Relaxed structures: P63mc InN(0001)A on Fm-3m SrF2(111)

4 cells of InN(0001)A on 3 of SrF2(111), with [2-1-10] along [1-21]; the film is strained by −0.1% and −0.1% in the plane and +0.1% along its normal. The learned potential PET-MAD placed the film on the substrate, for up to three pairs of terminations. DFT then relaxed up to 6 Å on each side of the interface, with the rest of the substrate held and the rest of the film rigid, and the same atoms of each slab alone.

The interface (36 F, 32 In, 32 N and 18 Sr atoms), relaxed in r2SCAN+rVV10:
118
Lattice="0 7.0715 0 -6.1241 -3.5358 0 0 0 56" pbc="T T F"
F -6.12 -3.534 7.243
F -4.078 0.002 7.243
F -2.037 3.538 7.243
Sr -6.122 1.178 8.059
Sr -2.039 1.178 8.059
Sr -4.081 4.714 8.059
F -6.12 -1.179 8.897
F -4.079 2.357 8.897
F -2.038 5.893 8.897
F -4.081 -2.356 10.535
F -6.123 1.18 10.535
F -2.04 1.18 10.535
Sr -2.043 -1.178 11.375
Sr -4.085 2.357 11.375
Sr -0.002 2.357 11.375
F -4.083 0 12.211
F 0 0 12.211
F -2.041 3.536 12.211
F -2.041 -1.179 13.878
F -4.083 2.357 13.878
F 0 2.357 13.878
Sr -4.083 0 14.712
Sr 0 0 14.712
Sr -2.041 3.536 14.712
F -4.083 -2.357 15.545
F -2.041 1.179 15.545
F 0 4.714 15.545
F -4.083 0 17.212
F 0 0 17.212
F -2.041 3.536 17.212
Sr -4.083 -2.357 18.045
Sr -2.041 1.179 18.045
Sr 0 4.714 18.045
F -2.041 -1.179 18.878
F -4.083 2.357 18.878
F 0 2.357 18.878
F -4.083 -2.357 20.545
F -2.041 1.179 20.545
F 0 4.714 20.545
Sr -6.119 -1.166 21.365
Sr -4.089 2.349 21.422
Sr -2.036 5.887 21.351
F -6.121 -3.497 22.215
F -4.047 -0.012 22.203
F -2.067 3.505 22.275
F -6.065 -1.105 23.823
F -1.933 5.849 23.781
F -4.246 2.279 23.954
Sr -3.938 -0.083 24.735
Sr -0.044 0.134 24.695
Sr -1.931 3.591 24.773
F -2.047 1.324 25.511
F -4.02 4.537 25.622
F -1.342 5.872 26.33
N -5.457 -0.161 26.716
In -4.421 -1.911 27.914
In -4.446 1.352 28.041
In -1.081 3.242 28.088
In -1.299 -0.388 28.361
N -3.302 3.242 28.488
N -0.252 1.376 28.827
N -3.321 -0.314 28.87
N -0.246 5.001 29.017
In -3.301 3.213 30.792
In -3.322 -0.331 31.017
In -0.231 1.426 30.993
In -0.231 4.969 31.112
N -4.307 -2.134 31.659
N -1.277 -0.318 31.705
N -4.282 1.478 31.677
N -1.298 3.18 31.661
In -4.316 -2.099 33.839
In -1.254 -0.331 33.839
In -4.316 1.437 33.839
In -1.254 3.205 33.839
N -3.296 -0.331 34.537
N -0.234 1.437 34.537
N -3.296 3.205 34.537
N -0.234 4.973 34.537
In -3.296 -0.331 36.704
In -0.234 1.437 36.704
In -3.296 3.205 36.704
In -0.234 4.973 36.704
N -4.316 -2.099 37.401
N -1.254 -0.331 37.401
N -4.316 1.437 37.401
N -1.254 3.205 37.401
In -4.316 -2.099 39.568
In -1.254 -0.331 39.568
In -4.316 1.437 39.568
In -1.254 3.205 39.568
N -3.296 -0.331 40.266
N -0.234 1.437 40.266
N -3.296 3.205 40.266
N -0.234 4.973 40.266
In -3.296 -0.331 42.433
In -0.234 1.437 42.433
In -3.296 3.205 42.433
In -0.234 4.973 42.433
N -4.316 -2.099 43.131
N -1.254 -0.331 43.131
N -4.316 1.437 43.131
N -1.254 3.205 43.131
In -4.338 -2.102 45.297
In -1.244 -0.316 45.296
In -4.317 1.434 45.279
In -1.244 3.183 45.297
N -3.304 -0.32 45.98
N -0.234 1.433 45.953
N -3.304 3.189 45.98
N -0.218 4.971 45.98
In -3.186 -0.531 48.135
In -3.186 3.386 48.137
In -0.455 4.966 48.137
In -0.234 1.427 48.174
N -4.353 -2.108 48.755
N -1.239 -0.308 48.76
N -1.237 3.164 48.753

The strained slab of P63mc InN(0001)A alone (32 In and 32 N atoms), relaxed in r2SCAN+rVV10:
64
Lattice="0 7.0715 0 -6.1241 -3.5358 0 0 0 35.84" pbc="T T F"
N -5.325 -0.331 6.91
In -4.394 -1.942 8.085
In -4.394 1.28 8.085
In -1.061 3.205 8.085
N -3.283 3.205 8.568
In -1.242 -0.331 8.72
N -3.275 -0.331 9.046
N -0.225 1.43 9.046
N -0.225 4.98 9.046
In -3.283 3.205 10.896
In -3.309 -0.33 11.193
In -0.208 1.46 11.193
In -0.208 4.951 11.193
N -4.276 -2.146 11.793
N -1.242 -0.33 11.82
N -4.277 1.485 11.793
N -1.296 3.205 11.793
In -4.304 -2.098 13.971
In -1.241 -0.33 13.971
In -4.304 1.438 13.971
In -1.241 3.206 13.971
N -3.283 -0.33 14.669
N -0.221 1.438 14.669
N -3.283 3.205 14.669
N -0.221 4.973 14.669
In -3.283 -0.33 16.836
In -0.221 1.438 16.836
In -3.283 3.206 16.836
In -0.221 4.974 16.836
N -4.303 -2.098 17.534
N -1.241 -0.33 17.534
N -4.303 1.438 17.534
N -1.241 3.206 17.534
In -4.304 -2.098 19.7
In -1.241 -0.33 19.7
In -4.304 1.438 19.7
In -1.241 3.206 19.7
N -3.283 -0.33 20.398
N -0.221 1.438 20.398
N -3.283 3.205 20.398
N -0.221 4.973 20.398
In -3.283 -0.33 22.565
In -0.221 1.438 22.565
In -3.283 3.206 22.565
In -0.221 4.974 22.565
N -4.303 -2.098 23.263
N -1.241 -0.33 23.263
N -4.303 1.438 23.263
N -1.241 3.206 23.263
In -4.325 -2.101 25.429
In -1.231 -0.315 25.429
In -4.304 1.435 25.412
In -1.231 3.184 25.43
N -3.291 -0.319 26.112
N -0.222 1.434 26.085
N -3.291 3.19 26.112
N -0.205 4.971 26.112
In -3.173 -0.53 28.267
In -0.222 1.428 28.306
In -3.173 3.387 28.269
In -0.442 4.967 28.269
N -4.34 -2.107 28.887
N -1.226 -0.308 28.892
N -1.224 3.165 28.885

The interface (36 F, 32 In, 32 N and 18 Sr atoms), relaxed in r2SCAN+rVV10:
118
Lattice="0 7.0715 0 -6.1241 -3.5358 0 0 0 57.6" pbc="T T F"
F -6.12 -3.534 7.148
F -4.078 0.002 7.148
F -2.037 3.538 7.148
Sr -6.122 1.178 7.964
Sr -2.039 1.178 7.964
Sr -4.081 4.714 7.964
F -6.12 -1.179 8.802
F -4.079 2.357 8.802
F -2.038 5.893 8.802
F -4.081 -2.356 10.441
F -6.123 1.18 10.441
F -2.04 1.18 10.441
Sr -2.043 -1.178 11.28
Sr -4.085 2.357 11.28
Sr -0.002 2.357 11.28
F -4.083 0 12.117
F 0 0 12.117
F -2.041 3.536 12.117
F -2.041 -1.179 13.783
F -4.083 2.357 13.783
F 0 2.357 13.783
Sr -4.083 0 14.617
Sr 0 0 14.617
Sr -2.041 3.536 14.617
F -4.083 -2.357 15.45
F -2.041 1.179 15.45
F 0 4.714 15.45
F -4.083 0 17.117
F 0 0 17.117
F -2.041 3.536 17.117
Sr -4.083 -2.357 17.95
Sr -2.041 1.179 17.95
Sr 0 4.714 17.95
F -2.041 -1.179 18.784
F -4.083 2.357 18.784
F 0 2.357 18.784
F -4.083 -2.357 20.45
F -2.041 1.179 20.45
F 0 4.714 20.45
Sr -6.075 -1.153 21.279
Sr -2.088 -1.15 21.279
Sr -4.085 2.302 21.278
F -4.083 0 21.974
F -0.001 0 22.095
F -2.041 3.534 22.074
F -0.049 2.303 23.872
F -4.104 2.424 23.864
F -1.974 5.871 23.869
Sr -2.043 3.53 24.429
Sr -0.002 7.067 24.449
F -1.877 1.378 25.777
F -3.987 4.458 25.778
F -0.265 4.75 25.776
Sr -4.087 -0.012 26.487
In -1.148 1.648 27.83
In -4.117 3.687 27.831
In -0.867 5.238 27.83
N -5.218 -1.637 28.216
N -2.11 -0.179 28.217
N -4.929 1.784 28.217
N -2.044 3.525 28.277
In -5.143 -1.713 30.377
In -2.084 -0.077 30.378
In -5.03 1.755 30.378
In -2.044 3.524 30.485
N -4.086 -0.012 31.134
N -1.063 1.717 31.095
N -4.1 3.578 31.095
N -0.97 5.278 31.095
In -4.086 -0.013 33.268
In -1.024 1.755 33.268
In -4.086 3.523 33.268
In -1.024 5.291 33.268
N -5.106 -1.781 33.965
N -2.044 -0.013 33.965
N -5.106 1.755 33.965
N -2.044 3.523 33.965
In -5.107 -1.781 36.132
In -2.045 -0.013 36.132
In -5.107 1.755 36.132
In -2.045 3.522 36.132
N -4.086 -0.013 36.83
N -1.024 1.755 36.83
N -4.086 3.522 36.83
N -1.024 5.29 36.83
In -4.086 -0.013 38.997
In -1.024 1.755 38.997
In -4.086 3.523 38.997
In -1.024 5.291 38.997
N -5.106 -1.781 39.695
N -2.044 -0.013 39.695
N -5.106 1.755 39.695
N -2.044 3.523 39.695
In -5.107 -1.781 41.862
In -2.045 -0.013 41.862
In -5.107 1.755 41.862
In -2.045 3.522 41.862
N -4.086 -0.013 42.559
N -1.024 1.755 42.559
N -4.086 3.522 42.559
N -1.024 5.29 42.559
In -4.087 -0.014 44.717
In -1.027 1.757 44.748
In -4.082 3.521 44.748
In -1.026 5.285 44.748
N -5.102 -1.773 45.371
N -2.055 -0.014 45.371
N -5.101 1.745 45.37
N -2.046 3.522 45.386
In -5.115 -1.795 47.572
In -2.033 -0.017 47.571
In -5.114 1.762 47.571
In -2.047 3.518 47.628
N -1.026 1.75 48.046
N -4.087 3.519 48.043
N -1.026 5.286 48.043
N -4.087 -0.017 48.251
In -4.082 -0.01 50.443

The strained slab of P63mc InN(0001)A alone (32 In and 32 N atoms), relaxed in r2SCAN+rVV10:
64
Lattice="0 7.0715 0 -6.1241 -3.5358 0 0 0 35.84" pbc="T T F"
In -0.997 1.704 6.632
In -4.142 3.519 6.632
In -1 5.332 6.631
N -5.08 -1.737 6.955
N -2.1 -0.017 6.955
N -5.083 1.705 6.955
N -2.047 3.518 6.965
In -5.087 -1.748 9.122
In -2.089 -0.018 9.123
In -5.087 1.713 9.122
In -2.046 3.518 9.242
N -1.02 1.741 9.831
N -4.098 3.518 9.83
N -1.02 5.295 9.83
N -4.088 -0.018 9.876
In -4.087 -0.018 12.013
In -1.025 1.75 12.013
In -4.087 3.518 12.013
In -1.025 5.286 12.013
N -5.107 -1.785 12.711
N -2.045 -0.017 12.711
N -5.107 1.75 12.711
N -2.045 3.518 12.711
In -5.108 -1.786 14.878
In -2.046 -0.018 14.878
In -5.108 1.75 14.878
In -2.046 3.518 14.878
N -4.087 -0.018 15.576
N -1.025 1.75 15.576
N -4.087 3.518 15.576
N -1.025 5.286 15.576
In -4.087 -0.018 17.742
In -1.025 1.75 17.742
In -4.087 3.518 17.742
In -1.025 5.286 17.742
N -5.107 -1.785 18.44
N -2.045 -0.017 18.44
N -5.107 1.75 18.44
N -2.045 3.518 18.44
In -5.108 -1.786 20.607
In -2.046 -0.018 20.607
In -5.108 1.75 20.607
In -2.046 3.518 20.607
N -4.087 -0.018 21.305
N -1.025 1.75 21.305
N -4.087 3.518 21.305
N -1.025 5.286 21.305
In -4.088 -0.019 23.462
In -1.028 1.752 23.493
In -4.083 3.517 23.493
In -1.027 5.281 23.493
N -5.103 -1.778 24.116
N -2.056 -0.019 24.116
N -5.102 1.741 24.116
N -2.047 3.517 24.132
In -5.116 -1.8 26.317
In -2.034 -0.022 26.317
In -5.115 1.757 26.316
In -2.048 3.513 26.374
N -1.027 1.745 26.791
N -4.088 3.514 26.789
N -1.027 5.281 26.789
N -4.088 -0.022 26.997
In -4.083 -0.014 29.189
